Relaxed surfaces of Mg2VO3 (P-3m1)

Miller indices refer to the conventional cell with roughly a = 3.0 Å, c = 7.4 Å. A slab's termination, or an adsorbate's site, needn't be the most stable one. Unless it was free, the lattice is the bulk crystal's, which may come from another functional.

A (10-12) slab (24 Mg, 36 O and 12 V atoms), relaxed in r2SCAN:
72
Lattice="5.9202 0 0 2.9601 9.0561 0 0 0 25.2106" pbc="T T F"
O 1.45 1.588 7.344
O 4.41 1.588 7.344
O 4.437 4.53 7.303
O 7.397 4.53 7.303
Mg 2.953 6.01 7.335
Mg 5.913 6.01 7.335
O 4.409 7.469 7.269
O 7.369 7.469 7.269
V 5.856 9.047 7.345
V 8.816 9.047 7.345
Mg 2.947 3.041 7.355
Mg 5.907 3.041 7.355
O 0.036 0.102 9.447
O 2.996 0.102 9.447
Mg 1.481 1.577 9.427
Mg 4.441 1.577 9.427
O 2.953 3.06 9.446
O 5.913 3.06 9.446
Mg 4.44 4.542 9.423
Mg 7.4 4.542 9.423
O 2.99 6.008 9.407
O 5.95 6.008 9.407
V 4.508 7.579 9.425
V 7.468 7.579 9.425
O 1.484 1.576 11.543
O 4.444 1.576 11.543
Mg 2.955 3.067 11.539
Mg 5.916 3.067 11.539
O 4.407 4.532 11.514
O 7.367 4.532 11.514
Mg 2.957 0.095 11.555
Mg 5.917 0.095 11.555
V 2.89 6.108 11.55
V 5.85 6.108 11.55
O 4.41 7.689 11.582
O 7.37 7.689 11.582
O 2.991 3.053 13.629
O 5.951 3.053 13.629
O 2.956 0.111 13.667
O 5.917 0.111 13.667
Mg 1.483 1.592 13.656
Mg 4.443 1.592 13.656
V 1.55 4.634 13.661
V 4.51 4.634 13.661
O 2.993 6.21 13.697
O 5.953 6.21 13.697
Mg 4.445 7.675 13.672
Mg 7.405 7.675 13.672
Mg 2.959 0.109 15.784
Mg 5.919 0.109 15.784
O 1.444 1.585 15.764
O 4.404 1.585 15.764
V 2.892 3.163 15.786
V 5.852 3.163 15.786
O 4.41 4.734 15.804
O 7.37 4.734 15.804
Mg 2.961 6.201 15.787
Mg 5.921 6.201 15.787
O 4.447 7.682 15.764
O 7.408 7.682 15.764
O 2.99 0.099 17.867
O 5.95 0.099 17.867
V 1.545 1.696 17.865
V 4.505 1.696 17.865
O 2.991 3.273 17.942
O 5.951 3.273 17.942
Mg 4.448 4.733 17.875
Mg 7.408 4.733 17.875
O 2.964 6.213 17.907
O 5.924 6.213 17.907
Mg 4.454 7.701 17.856
Mg 7.414 7.701 17.856

A (10-13) slab (48 Mg, 72 O and 24 V atoms), relaxed in r2SCAN with the first 56 atoms held:
144
Lattice="5.9202 0 0 0 21.4808 0 0 0 25.0006" pbc="T T F"
O 1.449 1.539 10.585
O 4.409 1.539 10.585
O 0.031 12.279 10.585
O 2.991 12.279 10.585
Mg 2.957 2.979 10.848
Mg 5.917 2.979 10.848
Mg 1.483 13.719 10.848
Mg 4.443 13.719 10.848
O 1.484 4.439 11.131
O 4.444 4.439 11.131
O 2.956 15.18 11.131
O 5.916 15.18 11.131
Mg 2.957 5.9 11.415
Mg 5.917 5.9 11.415
Mg 1.483 16.64 11.415
Mg 4.443 16.64 11.415
O 1.449 7.34 11.677
O 4.409 7.34 11.677
O 0.031 18.08 11.677
O 2.991 18.08 11.677
V 2.892 8.879 12.023
V 5.852 8.879 12.023
V 1.549 19.619 12.023
V 4.509 19.619 12.023
O 1.449 10.417 12.369
O 4.409 10.417 12.369
O 0.031 21.158 12.369
O 2.991 21.158 12.369
Mg 1.483 1.117 12.631
Mg 4.443 1.117 12.631
Mg 2.957 11.858 12.631
Mg 5.917 11.858 12.631
O 2.956 2.578 12.915
O 5.916 2.578 12.915
O 1.484 13.318 12.915
O 4.444 13.318 12.915
Mg 1.483 4.038 13.198
Mg 4.443 4.038 13.198
Mg 2.957 14.778 13.198
Mg 5.917 14.778 13.198
O 0.031 5.478 13.461
O 2.991 5.478 13.461
O 1.449 16.219 13.461
O 4.409 16.219 13.461
V 1.549 7.017 13.807
V 4.509 7.017 13.807
V 2.892 17.757 13.807
V 5.852 17.757 13.807
O 0.031 8.556 14.153
O 2.991 8.556 14.153
O 1.449 19.296 14.153
O 4.409 19.296 14.153
Mg 1.483 9.996 14.415
Mg 4.443 9.996 14.415
Mg 2.957 20.736 14.415
Mg 5.917 20.736 14.415
Mg 0.006 6.941 7.227
Mg 2.967 6.941 7.227
Mg 1.474 17.681 7.227
Mg 4.434 17.681 7.227
O 1.486 8.279 7.57
O 4.446 8.279 7.57
O 2.954 19.019 7.57
O 5.914 19.019 7.57
Mg 2.956 9.713 7.902
Mg 5.916 9.713 7.902
Mg 1.484 20.454 7.902
Mg 4.444 20.454 7.902
O 0.026 0.358 8.126
O 2.987 0.358 8.126
O 1.454 11.099 8.126
O 4.414 11.099 8.126
V 1.534 1.867 8.496
V 4.494 1.867 8.496
V 2.907 12.608 8.496
V 5.867 12.608 8.496
O 0.027 3.376 8.836
O 2.987 3.376 8.836
O 1.453 14.116 8.836
O 4.413 14.116 8.836
Mg 1.495 4.765 9.033
Mg 4.455 4.765 9.033
Mg 2.945 15.505 9.033
Mg 5.906 15.505 9.033
O 0.003 6.296 9.266
O 2.963 6.296 9.266
O 1.477 17.036 9.266
O 4.437 17.036 9.266
Mg 1.486 7.766 9.623
Mg 4.447 7.766 9.623
Mg 2.954 18.506 9.623
Mg 5.914 18.506 9.623
O 0.034 9.203 9.913
O 2.994 9.203 9.913
O 1.446 19.944 9.913
O 4.407 19.944 9.913
V 2.891 0.001 10.25
V 5.851 0.001 10.25
V 1.55 10.741 10.25
V 4.51 10.741 10.25
O 1.481 0.711 14.682
O 4.441 0.711 14.682
O 2.959 11.452 14.682
O 5.919 11.452 14.682
Mg 2.959 2.151 14.964
Mg 5.919 2.151 14.964
Mg 1.482 12.892 14.964
Mg 4.442 12.892 14.964
O 1.461 3.597 15.267
O 4.421 3.597 15.267
O 0.019 14.337 15.267
O 2.98 14.337 15.267
V 2.927 5.181 15.682
V 5.887 5.181 15.682
V 1.514 15.921 15.682
V 4.474 15.921 15.682
O 1.462 6.71 15.896
O 4.422 6.71 15.896
O 0.018 17.45 15.896
O 2.978 17.45 15.896
Mg 0 8.121 16.18
Mg 2.96 8.121 16.18
Mg 1.48 18.862 16.18
Mg 4.44 18.862 16.18
O 1.485 9.586 16.494
O 4.445 9.586 16.494
O 2.955 20.327 16.494
O 5.915 20.327 16.494
Mg 1.477 0.273 16.727
Mg 4.437 0.273 16.727
Mg 0.003 11.014 16.727
Mg 2.963 11.014 16.727
O 0.002 1.724 17.013
O 2.962 1.724 17.013
O 1.478 12.465 17.013
O 4.438 12.465 17.013
V 1.54 3.271 17.297
V 4.5 3.271 17.297
V 2.9 14.011 17.297
V 5.86 14.011 17.297
O 0.053 4.404 17.593
O 3.013 4.404 17.593
O 1.427 15.145 17.593
O 4.387 15.145 17.593
